Relaxed crystal structures

HgCd2SiO5 (P4/nmm), relaxed in r2SCAN:
{"group": "P4/nmm", "origin": 2, "cell": {"a": 6.845, "c": 5.049}, "sites": [["Si", "2a", 0.75, 0.25, 0], ["Cd", "4e", 0, 0, 0.5], ["Hg", "2c", 0.25, 0.25, 0.0073], ["O", "2c", 0.25, 0.25, 0.5869], ["O", "8i", 0.25, 0.5635, 0.2027]]}

PbCd3Si2O9 (P21/c), relaxed in r2SCAN:
{"group": "P2_1/c", "cell": {"a": 7.35, "b": 10.28, "c": 10.221, "beta": 89.81}, "sites": [["Cd", "4e", 0.3759, 0.3069, 0.1028], ["Cd", "4e", 0.8765, 0.315, 0.0967], ["Cd", "4e", 0.3742, 0.9277, 0.1182], ["Pb", "4e", 0.8747, 0.9315, 0.1184], ["Si", "4e", 0.1608, 0.1215, 0.3299], ["Si", "4e", 0.5934, 0.1261, 0.3264], ["O", "4e", 0.6428, 0.2579, 0.2443], ["O", "4e", 0.1052, 0.257, 0.2554], ["O", "4e", 0.1287, 0.134, 0.484], ["O", "4e", 0.0769, 0.992, 0.2623], ["O", "4e", 0.3769, 0.1004, 0.2962], ["O", "4e", 0.6783, 0.9909, 0.2682], ["O", "4e", 0.6239, 0.1433, 0.4808], ["O", "4e", 0.1107, 0.8872, 0.995], ["O", "4e", 0.6399, 0.8876, 0.0046]]}

PbCd3Si2O9 (P21/c), relaxed in r2SCAN:
{"group": "P2_1/c", "cell": {"a": 7.38, "b": 10.272, "c": 10.094, "beta": 90.14}, "sites": [["Cd", "4e", 0.3719, 0.2988, 0.111], ["Pb", "4e", 0.8759, 0.295, 0.1068], ["Cd", "4e", 0.3848, 0.9263, 0.1116], ["Cd", "4e", 0.87, 0.9243, 0.1147], ["Si", "4e", 0.1576, 0.1151, 0.3403], ["Si", "4e", 0.5958, 0.1155, 0.3385], ["O", "4e", 0.6644, 0.2444, 0.2561], ["O", "4e", 0.0853, 0.2367, 0.2515], ["O", "4e", 0.1055, 0.1314, 0.4946], ["O", "4e", 0.1054, 0.9734, 0.2774], ["O", "4e", 0.3762, 0.1305, 0.3314], ["O", "4e", 0.6462, 0.9777, 0.2704], ["O", "4e", 0.6463, 0.1264, 0.4953], ["O", "4e", 0.1246, 0.8808, 0.9908], ["O", "4e", 0.6284, 0.8826, -0.0125]]}

PbCd3Si2O9 (P21/c), relaxed in r2SCAN:
{"group": "P2_1/n", "cell": {"a": 7.478, "b": 10.191, "c": 10.178, "beta": 90.89}, "sites": [["Cd", "4e", 0.3774, 0.302, 0.0992], ["Pb", "4e", 0.8702, 0.2927, 0.1085], ["Cd", "4e", 0.3848, 0.927, 0.1099], ["Cd", "4e", 0.8716, 0.9255, 0.1171], ["Si", "4e", 0.1588, 0.1159, 0.3299], ["Si", "4e", 0.5841, 0.1138, 0.3381], ["O", "4e", 0.6705, 0.2334, 0.2556], ["O", "4e", 0.0846, 0.2474, 0.2532], ["O", "4e", 0.1387, 0.1369, 0.4876], ["O", "4e", 0.0848, 0.9774, 0.2751], ["O", "4e", 0.3727, 0.1196, 0.2977], ["O", "4e", 0.6546, 0.9723, 0.2853], ["O", "4e", 0.6058, 0.1318, 0.4959], ["O", "4e", 0.1242, 0.8795, 0.9957], ["O", "4e", 0.6307, 0.8843, 0.9951]]}
